Relaxed structures from a DFT study of In on Si's site next to interstitial C in Si (Fd-3m)

They can include metastable forms and reference structures, such as a clean host or a free molecule. Learned potentials proposed many of the starting structures, and made any amorphous part.

A periodic cell (CInSi255, net moment 1 μB), relaxed in HSE06:
257
Lattice="-10.8781 10.8781 10.8781 10.8781 -10.8781 10.8781 10.8781 10.8781 -10.8781" pbc="T T T"
Si 9.529 9.514 -9.508
Si 10.914 8.193 -8.132
Si 9.511 12.226 -6.792
Si 6.796 14.949 -6.796
Si 9.607 6.923 -6.68
Si 6.96 9.532 -6.614
Si 10.897 5.457 -5.406
Si 5.445 10.866 -5.402
Si 8.154 13.591 -5.434
Si 5.441 16.311 -5.438
Si 5.406 5.314 -5.254
Si 8.283 8.191 -5.254
Si 9.511 4.086 -4.077
Si 6.805 12.24 -4.055
Si 4.085 14.945 -4.087
Si 6.814 6.783 -4.034
Si 12.258 6.802 -4.049
Si 4.088 9.509 -4.045
Si 4.024 4.01 -3.948
Si 9.587 9.573 -3.948
Si 5.439 2.673 -2.658
Si 10.873 2.724 -2.723
Si 2.687 5.434 -2.662
Si 8.17 5.427 -2.684
Si 13.614 5.443 -2.704
Si 5.448 8.149 -2.69
Si 10.925 8.158 -2.658
Si 2.719 10.878 -2.705
Si 8.163 10.91 -2.662
Si 5.437 13.6 -2.706
Si 9.516 1.361 -1.36
Si 12.236 4.081 -1.36
Si 17.676 4.076 -1.364
Si 4.075 17.672 -1.361
Si 4.072 1.327 -1.321
Si 1.332 4.073 -1.325
Si 6.799 4.069 -1.334
Si 4.074 6.797 -1.336
Si 9.528 6.798 -1.334
Si 1.355 9.523 -1.347
Si 6.8 9.523 -1.336
Si 4.074 12.243 -1.347
Si 5.441 -0.023 0.022
Si 2.713 2.712 0.013
Si 8.164 2.711 0.012
Si 13.598 2.721 -0.008
Si 19.029 2.706 0
Si -0.022 5.436 0.021
Si 5.438 5.435 0.014
Si 10.886 5.433 0.012
Si 2.713 8.163 0.013
Si 8.162 8.159 0.014
Si 5.434 10.884 0.013
Si 2.707 13.607 0.004
Si 2.713 19.03 0.001
Si 6.804 1.349 1.367
Si 12.275 1.322 1.353
Si 17.66 1.342 1.353
Si 1.354 1.353 1.365
Si 4.077 4.074 1.368
Si 9.536 4.061 1.367
Si 14.961 4.072 1.357
Si 1.35 6.799 1.366
Si 6.8 6.797 1.368
Si 12.248 6.794 1.367
Si 4.064 9.533 1.369
Si 9.523 9.52 1.368
Si 6.798 12.247 1.366
Si 1.319 12.278 1.368
Si 4.071 14.964 1.361
Si 1.346 17.681 1.362
Si 5.439 -2.723 2.721
Si 13.665 -0.068 2.683
Si 2.736 0.013 2.721
Si 8.167 -0.009 2.723
Si 19.03 -0.019 2.719
Si -0.011 2.708 2.721
Si 5.449 2.72 2.72
Si 10.906 2.691 2.713
Si 16.319 2.71 2.718
Si 2.712 5.436 2.719
Si 8.168 5.429 2.717
Si 13.606 5.43 2.723
Si 10.877 8.148 2.72
Si -0.01 8.163 2.718
Si 5.433 8.165 2.717
Si 2.693 10.904 2.714
Si 8.161 10.885 2.719
Si 5.434 13.607 2.718
Si -0.07 13.667 2.697
Si 2.71 16.325 2.719
Si 16.689 -3.092 3.246
Si 4.074 -4.071 4.076
Si 9.526 -4.077 4.082
Si 6.803 -1.367 4.078
Si 12.275 -1.383 4.067
Si 1.389 -1.329 4.089
Si 9.538 1.343 4.076
Si 14.98 1.322 4.067
Si 4.092 1.364 4.075
Si 1.351 4.072 4.072
Si 6.81 4.074 4.074
Si 12.254 4.059 4.076
Si -1.375 6.799 4.068
Si 4.074 6.799 4.072
Si 9.523 6.787 4.074
Si 1.347 9.53 4.072
Si 6.798 9.523 4.072
Si 12.233 9.505 4.075
Si 4.067 12.25 4.072
Si -1.38 12.263 4.071
Si 1.334 14.977 4.071
Si 14.944 -4.241 4.265
Si 5.439 -5.422 5.426
Si 10.884 -5.435 5.444
Si 2.722 -2.715 5.448
Si 8.164 -2.722 5.44
Si 5.442 -0.006 5.433
Si 10.906 -0.018 5.43
Si 2.717 2.713 5.425
Si 8.171 2.709 5.429
Si 13.615 2.691 5.43
Si -0.021 5.432 5.417
Si 5.44 5.436 5.423
Si 10.888 5.426 5.429
Si -2.737 8.158 5.426
Si 2.71 8.164 5.422
Si 8.161 8.157 5.423
Si -5.444 10.875 5.448
Si -0.017 10.895 5.42
Si 5.433 10.887 5.422
Si 2.702 13.614 5.42
Si 13.609 -2.726 5.476
Si 0.005 0.002 5.457
Si -2.739 13.578 5.472
Si 9.52 -6.796 6.799
Si 6.801 -4.078 6.8
Si 12.235 -4.086 6.823
Si 4.085 -1.359 6.803
Si 9.53 -1.366 6.792
Si 1.365 1.367 6.804
Si 6.805 1.35 6.784
Si 12.245 1.352 6.799
Si -1.363 4.077 6.799
Si 4.076 4.072 6.771
Si 9.525 4.072 6.788
Si -4.081 6.796 6.8
Si 1.331 6.802 6.758
Si 6.797 6.8 6.777
Si 12.247 6.792 6.784
Si -6.801 9.512 6.803
Si -1.387 9.528 6.77
Si 4.071 9.526 6.778
Si 9.525 9.521 6.771
Si -4.083 12.217 6.829
Si 1.346 12.251 6.778
Si 6.796 12.266 6.758
Si 4.069 14.984 6.77
Si 8.164 -0.007 8.145
Si 5.433 2.709 8.13
Si 2.681 5.425 8.093
Si 8.158 5.439 8.132
Si 13.604 5.433 8.145
Si -0.038 8.157 8.109
Si 5.435 8.162 8.128
Si 10.888 8.164 8.13
Si 2.706 10.891 8.127
Si 8.172 10.916 8.093
Si 5.44 13.635 8.109
Si 10.875 -8.158 8.163
Si 8.16 -5.439 8.16
Si 5.444 -2.718 8.163
Si 10.875 -2.718 8.172
Si 2.724 0.001 8.163
Si -0.001 2.722 8.163
Si 10.881 2.716 8.155
Si -2.72 5.437 8.16
Si -5.441 8.153 8.163
Si -8.16 10.873 8.163
Si -2.724 10.862 8.174
Si 4.023 6.788 9.429
Si 1.3 9.535 9.445
Si 6.809 9.574 9.429
Si 4.063 12.298 9.445
Si 4.093 -4.079 9.53
Si 9.513 -4.08 9.526
Si 6.803 -1.356 9.517
Si 4.086 1.363 9.515
Si 9.512 1.355 9.506
Si -4.079 4.084 9.526
Si 1.362 4.084 9.511
Si 6.803 4.06 9.475
Si 12.242 4.085 9.506
Si -1.357 6.8 9.514
Si 9.537 6.794 9.475
Si -4.08 9.504 9.53
Si 12.234 9.512 9.515
Si 9.513 12.235 9.511
Si 1.392 -1.354 9.557
Si -1.354 1.387 9.553
Si 5.354 5.383 10.762
Si 2.639 8.152 10.757
Si 8.214 8.243 10.762
Si 5.445 10.958 10.757
Si 5.446 -5.444 10.882
Si 2.742 -2.722 10.9
Si 8.156 -2.717 10.881
Si 0.007 0.006 10.891
Si 5.445 0.006 10.879
Si 10.869 0.012 10.882
Si -2.717 2.741 10.9
Si 2.722 2.723 10.874
Si 8.153 2.718 10.857
Si -5.442 5.441 10.881
Si 0.013 5.446 10.878
Si 10.879 5.444 10.857
Si -2.715 8.151 10.882
Si -0.002 10.877 10.87
Si 10.874 10.875 10.874
Si 6.481 7.117 11.829
Si 4.054 9.543 11.985
Si 9.501 -6.809 12.247
Si 6.798 -4.08 12.238
Si 4.092 -1.356 12.246
Si 9.511 -1.352 12.239
Si 1.366 1.365 12.243
Si 6.794 1.373 12.24
Si -1.35 4.096 12.247
Si 4.083 4.068 12.248
Si 9.449 4.148 12.177
Si -4.079 6.799 12.238
Si 1.377 6.815 12.232
Si -6.803 9.505 12.246
Si -1.353 9.514 12.235
C 5.278 8.319 12.499
Si 8.146 -5.445 13.598
Si 5.442 -2.72 13.599
Si 2.706 -0.017 13.599
Si 8.15 0.009 13.597
Si 0.011 2.73 13.6
Si 5.404 2.683 13.625
Si 2.738 5.445 13.597
Si -2.714 5.451 13.598
Si 0.009 8.157 13.596
In 7.921 5.676 13.658
Si -4.08 4.094 14.946
Si 4.086 -4.084 14.956
Si 6.79 -1.355 14.954
Si 4.048 1.33 14.967
Si -1.353 1.368 14.951
Si 1.371 4.086 14.964
Si 6.674 3.99 15.076
Si 2.725 -2.723 16.311
Si 0.006 0.002 16.304
Si -2.714 2.74 16.295
Si 2.717 2.714 16.335
Si 1.352 1.354 17.682

A periodic cell (CInSi255, charge -1), relaxed in HSE06:
257
Lattice="-10.8781 10.8781 10.8781 10.8781 -10.8781 10.8781 10.8781 10.8781 -10.8781" pbc="T T T"
Si 10.905 8.193 -8.13
Si 9.5 12.213 -6.798
Si 6.794 14.945 -6.796
Si 9.595 6.919 -6.681
Si 6.949 9.514 -6.597
Si 10.893 5.46 -5.408
Si 5.452 10.866 -5.393
Si 8.155 13.587 -5.434
Si 5.442 16.309 -5.438
Si 5.407 5.313 -5.244
Si 8.284 8.19 -5.244
Si 9.511 4.086 -4.077
Si 4.085 14.943 -4.086
Si 6.816 6.781 -4.027
Si 12.257 6.802 -4.049
Si 4.087 9.51 -4.042
Si 6.803 12.243 -4.05
Si 4.028 4.007 -3.943
Si 9.59 9.569 -3.943
Si 5.438 2.669 -2.653
Si 10.873 2.724 -2.724
Si 2.687 5.432 -2.662
Si 8.171 5.427 -2.679
Si 13.613 5.444 -2.705
Si 5.448 8.149 -2.689
Si 10.928 8.159 -2.653
Si 2.72 10.878 -2.702
Si 8.165 10.911 -2.662
Si 5.439 13.603 -2.702
Si 9.517 1.36 -1.36
Si 12.237 4.081 -1.36
Si 17.676 4.071 -1.365
Si 4.074 17.672 -1.361
Si 4.072 1.324 -1.318
Si 1.332 4.072 -1.324
Si 6.799 4.066 -1.332
Si 4.074 6.797 -1.335
Si 9.531 6.798 -1.331
Si 1.354 9.523 -1.345
Si 6.801 9.523 -1.335
Si 4.075 12.244 -1.345
Si 5.441 -0.026 0.024
Si 2.712 2.71 0.015
Si 8.164 2.709 0.014
Si 13.601 2.718 -0.015
Si 19.024 2.697 0.004
Si -0.023 5.433 0.024
Si 5.437 5.434 0.016
Si 10.888 5.433 0.014
Si 2.712 8.162 0.014
Si 8.163 8.16 0.016
Si 5.435 10.885 0.014
Si 2.707 13.607 0.004
Si 2.709 19.03 0.001
Si 12.284 1.313 1.349
Si 1.35 1.35 1.364
Si 6.805 1.347 1.369
Si 17.653 1.329 1.352
Si 4.076 4.073 1.369
Si 9.539 4.058 1.368
Si 14.962 4.066 1.356
Si 1.349 6.798 1.367
Si 6.801 6.796 1.369
Si 12.25 6.792 1.369
Si 4.064 9.533 1.37
Si 9.525 9.521 1.369
Si 6.8 12.248 1.367
Si 1.317 12.28 1.369
Si 4.07 14.966 1.362
Si 1.339 17.682 1.361
Si -1.363 20.383 1.367
Si 13.679 -0.082 2.668
Si 2.733 0.012 2.722
Si 8.171 -0.012 2.721
Si 19.011 -0.039 2.724
Si -0.017 2.701 2.723
Si 5.449 2.719 2.721
Si 10.913 2.684 2.708
Si 16.319 2.703 2.719
Si 2.711 5.434 2.721
Si 8.17 5.427 2.717
Si 13.609 5.427 2.721
Si 10.879 8.148 2.721
Si -0.011 8.163 2.719
Si 5.433 8.164 2.719
Si 2.692 10.905 2.714
Si 8.163 10.886 2.721
Si 5.434 13.608 2.719
Si -0.076 13.674 2.691
Si 2.707 16.328 2.717
Si 16.633 -3.035 3.212
Si 4.072 -4.067 4.073
Si 9.53 -4.075 4.082
Si 6.805 -1.37 4.076
Si 12.286 -1.384 4.066
Si 1.384 -1.331 4.088
Si 9.543 1.34 4.075
Si 14.981 1.311 4.067
Si 4.091 1.363 4.075
Si 1.347 4.068 4.071
Si 6.81 4.074 4.076
Si 12.257 4.054 4.075
Si -1.376 6.797 4.068
Si 4.074 6.798 4.074
Si 9.524 6.787 4.076
Si 1.347 9.53 4.073
Si 6.799 9.523 4.074
Si 12.234 9.507 4.075
Si 4.067 12.25 4.073
Si -1.381 12.267 4.068
Si 1.33 14.979 4.068
Si 14.962 -4.23 4.282
Si 5.439 -5.416 5.421
Si 10.889 -5.435 5.444
Si 2.72 -2.714 5.448
Si 8.166 -2.723 5.44
Si 5.443 -0.011 5.429
Si 10.912 -0.022 5.428
Si 2.717 2.714 5.427
Si 8.174 2.705 5.426
Si 13.619 2.686 5.428
Si -0.02 5.431 5.418
Si 5.441 5.437 5.426
Si 10.892 5.423 5.426
Si -2.743 8.158 5.42
Si 2.711 8.165 5.424
Si 8.16 8.156 5.426
Si -5.445 10.877 5.448
Si -0.02 10.897 5.417
Si 5.432 10.886 5.424
Si 2.7 13.618 5.417
Si 13.609 -2.732 5.485
Si 0.002 0.001 5.458
Si -2.741 13.583 5.47
Si 9.523 -6.796 6.798
Si 6.801 -4.078 6.8
Si 12.232 -4.084 6.828
Si 4.084 -1.359 6.804
Si 9.532 -1.366 6.792
Si 6.805 1.345 6.778
Si 1.363 1.366 6.804
Si 12.247 1.351 6.799
Si -1.363 4.074 6.798
Si 4.074 4.074 6.773
Si 9.526 4.071 6.786
Si -4.081 6.796 6.8
Si 1.333 6.799 6.759
Si 6.795 6.802 6.783
Si 12.252 6.792 6.778
Si -6.8 9.513 6.804
Si -1.394 9.528 6.762
Si 4.074 9.524 6.784
Si 9.523 9.523 6.773
Si -4.083 12.219 6.829
Si 1.345 12.252 6.775
Si 6.798 12.265 6.759
Si 4.069 14.991 6.762
Si 8.166 -0.007 8.144
Si 5.437 2.704 8.122
Si 2.69 5.435 8.102
Si 8.16 5.437 8.13
Si 13.604 5.432 8.144
Si -0.047 8.159 8.096
Si 5.435 8.162 8.141
Si 10.893 8.16 8.122
Si 2.703 10.894 8.123
Si 8.163 10.907 8.102
Si 5.438 13.644 8.097
Si 10.873 -8.16 8.166
Si 8.16 -5.441 8.161
Si 5.444 -2.718 8.163
Si 10.872 -2.72 8.176
Si 2.725 0.003 8.165
Si 0.001 2.724 8.166
Si 10.882 2.715 8.154
Si -2.718 5.437 8.161
Si -5.441 8.153 8.163
Si -8.162 10.872 8.165
Si -2.725 10.862 8.173
Si 1.29 9.53 9.428
Si 4.067 12.307 9.428
Si 4.094 -4.081 9.53
Si 9.511 -4.081 9.529
Si 6.803 -1.355 9.517
Si 4.086 1.368 9.515
Si 9.511 1.356 9.507
Si -4.078 4.086 9.529
Si 1.366 4.088 9.512
Si 6.799 4.055 9.464
Si 12.241 4.086 9.507
Si -1.352 6.8 9.513
Si 4.025 6.79 9.452
Si 9.542 6.798 9.465
Si -4.078 9.504 9.53
Si 12.229 9.511 9.515
Si 6.807 9.572 9.451
Si 9.51 12.231 9.512
Si 1.395 -1.353 9.56
Si -1.353 1.387 9.554
Si 5.383 5.387 10.77
Si 2.632 8.179 10.758
Si 8.21 8.214 10.77
Si 5.419 10.965 10.758
Si 5.447 -5.447 10.881
Si 2.745 -2.722 10.902
Si 8.154 -2.717 10.882
Si 0.009 0.008 10.894
Si 5.445 0.01 10.879
Si 10.868 0.012 10.882
Si -2.714 2.743 10.902
Si 2.728 2.731 10.879
Si 8.154 2.724 10.854
Si -5.442 5.443 10.882
Si 10.873 5.443 10.854
Si 0.022 5.452 10.883
Si -2.712 8.15 10.881
Si 0.001 10.874 10.863
Si 10.866 10.869 10.879
Si 6.452 7.145 11.837
Si 4.07 9.527 11.976
Si 9.498 -6.814 12.246
Si 6.798 -4.082 12.238
Si 4.092 -1.354 12.246
Si 9.51 -1.351 12.24
Si 1.37 1.369 12.242
Si 6.794 1.38 12.239
Si -1.345 4.099 12.246
Si 4.093 4.082 12.245
Si 9.435 4.162 12.183
Si -4.077 6.799 12.238
Si 1.39 6.823 12.23
Si -6.805 9.505 12.246
Si -1.347 9.513 12.234
C 5.274 8.32 12.472
Si 8.146 -5.448 13.599
Si 5.442 -2.72 13.596
Si 2.707 -0.014 13.6
Si 8.147 0.012 13.595
Si 0.018 2.736 13.602
Si 5.405 2.692 13.626
Si -2.711 5.452 13.599
Si 2.759 5.465 13.602
In 7.891 5.706 13.64
Si -5.439 8.155 13.596
Si 0.016 8.156 13.597
Si -1.349 1.372 14.949
Si -4.078 4.096 14.946
Si 4.089 -4.085 14.954
Si 6.786 -1.353 14.951
Si 4.05 1.335 14.966
Si 1.384 4.097 14.958
Si 6.678 4.002 15.076
Si 2.73 -2.723 16.307
Si 0.005 0.002 16.305
Si -2.712 2.739 16.296
Si 2.718 2.717 16.336
Si 1.353 1.356 17.682

A periodic cell (CInSi255, net moment 1 μB), relaxed in DD-r2SCAN (8.5% exact exchange):
257
Lattice="-10.8755 10.8755 10.8755 10.8755 -10.8755 10.8755 10.8755 10.8755 -10.8755" pbc="T T T"
Si 9.523 9.512 -9.508
Si 10.908 8.192 -8.131
Si 9.507 12.224 -6.792
Si 9.602 6.921 -6.68
Si 6.953 9.53 -6.614
Si 10.892 5.458 -5.406
Si 5.442 10.865 -5.401
Si 8.15 13.589 -5.434
Si 5.438 16.308 -5.438
Si 5.403 5.315 -5.256
Si 8.278 8.19 -5.256
Si 9.507 4.086 -4.077
Si 14.942 4.106 -4.108
Si 6.802 12.239 -4.054
Si 6.811 6.783 -4.033
Si 12.254 6.802 -4.049
Si 4.085 9.508 -4.044
Si 4.023 4.011 -3.95
Si 9.582 9.571 -3.95
Si 5.436 2.674 -2.659
Si 10.869 2.725 -2.723
Si 2.685 5.433 -2.663
Si 8.166 5.427 -2.683
Si 13.608 5.443 -2.704
Si 5.445 8.149 -2.69
Si 10.92 8.157 -2.659
Si 2.716 10.877 -2.705
Si 8.16 10.908 -2.663
Si 5.434 13.598 -2.707
Si 9.512 1.362 -1.361
Si 12.231 4.081 -1.361
Si 17.67 4.076 -1.365
Si 4.072 17.669 -1.362
Si 4.07 1.328 -1.322
Si 1.331 4.073 -1.326
Si 6.796 4.068 -1.335
Si 4.072 6.797 -1.336
Si 9.525 6.797 -1.335
Si 1.352 9.522 -1.347
Si 6.797 9.522 -1.336
Si 4.072 12.241 -1.347
Si 5.438 -0.022 0.021
Si 2.711 2.713 0.012
Si 8.16 2.711 0.012
Si 13.593 2.721 -0.01
Si 19.023 2.706 -0.001
Si 5.435 5.435 0.013
Si 10.882 5.433 0.012
Si 2.71 8.162 0.012
Si 8.158 8.159 0.013
Si 5.431 10.883 0.012
Si 2.705 13.605 0.003
Si 2.71 19.027 -0.001
Si 6.8 1.35 1.366
Si 12.272 1.322 1.351
Si 17.654 1.343 1.352
Si 1.352 1.354 1.364
Si 4.074 4.074 1.366
Si 9.533 4.061 1.365
Si 14.956 4.072 1.356
Si 1.348 6.798 1.364
Si 6.797 6.796 1.366
Si 12.243 6.793 1.366
Si 4.061 9.532 1.367
Si 9.519 9.519 1.366
Si 6.795 12.245 1.364
Si 1.318 12.275 1.366
Si 4.069 14.962 1.359
Si 1.344 17.678 1.361
Si 5.436 -2.721 2.719
Si 13.663 -0.069 2.682
Si 2.733 0.014 2.719
Si 8.163 -0.008 2.721
Si 19.023 -0.019 2.718
Si -0.013 2.708 2.72
Si 5.445 2.72 2.718
Si 10.903 2.691 2.711
Si 16.313 2.71 2.716
Si 2.71 5.436 2.717
Si 8.165 5.428 2.715
Si 13.601 5.43 2.721
Si 10.873 8.148 2.718
Si -0.012 8.162 2.716
Si 5.43 8.164 2.715
Si 2.691 10.902 2.712
Si 8.158 10.884 2.717
Si 5.431 13.605 2.716
Si -0.071 13.664 2.697
Si 2.708 16.323 2.717
Si 16.68 -3.087 3.244
Si 4.071 -4.069 4.074
Si 9.522 -4.074 4.08
Si 6.799 -1.365 4.076
Si 12.271 -1.382 4.065
Si 1.386 -1.328 4.086
Si 9.534 1.344 4.074
Si 14.975 1.322 4.065
Si 4.089 1.365 4.072
Si 1.348 4.072 4.07
Si 6.806 4.074 4.072
Si 12.249 4.059 4.074
Si 17.668 4.071 4.08
Si -1.377 6.798 4.066
Si 4.072 6.799 4.069
Si 9.519 6.787 4.072
Si 1.345 9.529 4.069
Si 6.794 9.522 4.069
Si 12.229 9.504 4.072
Si 4.064 12.248 4.069
Si -1.381 12.261 4.069
Si 1.332 14.975 4.069
Si 14.939 -4.235 4.262
Si 5.436 -5.42 5.424
Si 10.88 -5.433 5.441
Si 2.72 -2.713 5.446
Si 8.16 -2.72 5.438
Si 5.439 -0.005 5.431
Si 10.902 -0.017 5.428
Si 2.715 2.714 5.423
Si 8.167 2.709 5.427
Si 13.61 2.692 5.428
Si -0.023 5.432 5.415
Si 5.437 5.436 5.42
Si 10.884 5.426 5.427
Si -2.738 8.157 5.424
Si 2.707 8.163 5.419
Si 8.157 8.156 5.42
Si -5.444 10.874 5.446
Si -0.019 10.893 5.418
Si 5.43 10.886 5.419
Si 2.7 13.612 5.418
Si 13.604 -2.724 5.475
Si 0.004 0.004 5.455
Si -2.74 13.577 5.469
Si 9.516 -6.793 6.796
Si 6.797 -4.076 6.797
Si 12.23 -4.085 6.821
Si 4.082 -1.357 6.801
Si 9.526 -1.365 6.789
Si 1.363 1.368 6.801
Si 6.802 1.351 6.781
Si 12.241 1.353 6.796
Si -1.365 4.077 6.796
Si 4.073 4.072 6.768
Si 9.521 4.072 6.785
Si 14.958 4.067 6.789
Si -4.082 6.796 6.797
Si 1.329 6.801 6.755
Si 6.794 6.799 6.774
Si 12.242 6.792 6.781
Si -6.801 9.511 6.8
Si -1.388 9.527 6.768
Si 4.068 9.525 6.775
Si 9.521 9.52 6.768
Si -4.084 12.215 6.827
Si 1.343 12.25 6.775
Si 6.792 12.264 6.755
Si 8.161 -0.005 8.142
Si 5.43 2.71 8.127
Si 2.679 5.425 8.09
Si 8.154 5.439 8.129
Si 13.599 5.432 8.142
Si -0.04 8.156 8.107
Si 5.432 8.161 8.123
Si 10.884 8.163 8.127
Si 2.703 10.89 8.123
Si 8.168 10.914 8.09
Si 5.437 13.633 8.107
Si 10.871 -8.155 8.16
Si 8.156 -5.436 8.157
Si 5.441 -2.716 8.16
Si 10.871 -2.717 8.169
Si 2.722 0.003 8.161
Si -0.003 2.723 8.16
Si 10.876 2.717 8.152
Si -2.721 5.437 8.157
Si -5.441 8.152 8.16
Si -8.16 10.872 8.161
Si -2.725 10.86 8.171
Si 4.021 6.787 9.425
Si 1.298 9.533 9.442
Si 6.806 9.573 9.425
Si 4.06 12.295 9.442
Si 4.09 -4.077 9.526
Si 9.509 -4.078 9.523
Si 6.8 -1.355 9.513
Si -1.355 1.387 9.55
Si 4.083 1.364 9.512
Si 9.508 1.356 9.502
Si -4.08 4.084 9.523
Si 1.36 4.084 9.508
Si 6.799 4.061 9.471
Si 12.237 4.086 9.503
Si -1.358 6.799 9.51
Si 9.533 6.794 9.471
Si -4.08 9.503 9.526
Si 12.229 9.51 9.512
Si 9.509 12.233 9.508
Si 1.39 -1.352 9.553
Si 5.352 5.385 10.759
Si 2.637 8.152 10.753
Si 8.209 8.241 10.759
Si 5.442 10.956 10.753
Si 5.443 -5.441 10.878
Si 10.852 -5.44 10.896
Si 2.74 -2.72 10.896
Si 8.152 -2.715 10.877
Si 0.005 0.007 10.888
Si 5.442 0.007 10.875
Si 10.864 0.013 10.878
Si -2.718 2.741 10.896
Si 2.72 2.724 10.87
Si 8.149 2.72 10.854
Si -5.443 5.441 10.877
Si 0.011 5.446 10.874
Si 10.874 5.444 10.854
Si -2.716 8.15 10.878
Si -0.004 10.875 10.866
Si 10.87 10.874 10.87
Si 6.483 7.11 11.832
Si 4.055 9.539 11.981
Si 9.497 -6.807 12.242
Si 6.795 -4.078 12.234
Si 4.089 -1.354 12.242
Si 9.507 -1.351 12.235
Si 1.364 1.366 12.239
Si 6.79 1.374 12.236
Si -1.351 4.097 12.242
Si 4.081 4.07 12.243
Si 9.447 4.147 12.173
Si -4.08 6.799 12.234
Si 1.375 6.815 12.228
Si -6.803 9.504 12.242
Si -1.354 9.513 12.231
C 5.278 8.315 12.491
Si 8.142 -5.443 13.594
Si 5.439 -2.718 13.595
Si 2.704 -0.016 13.595
Si 8.146 0.01 13.592
Si 0.009 2.731 13.595
Si 5.401 2.685 13.62
Si 2.737 5.446 13.594
Si -2.715 5.451 13.594
Si 0.008 8.156 13.592
In 7.919 5.674 13.653
Si 6.787 -1.353 14.95
Si -1.355 1.369 14.946
Si -4.081 4.095 14.942
Si 4.083 -4.082 14.952
Si 4.046 1.332 14.962
Si 1.37 4.086 14.96
Si 6.672 3.992 15.071
Si 2.723 -2.721 16.306
Si 0.004 0.003 16.298
Si -2.715 2.74 16.29
Si 2.714 2.714 16.33
Si 1.35 1.355 17.677
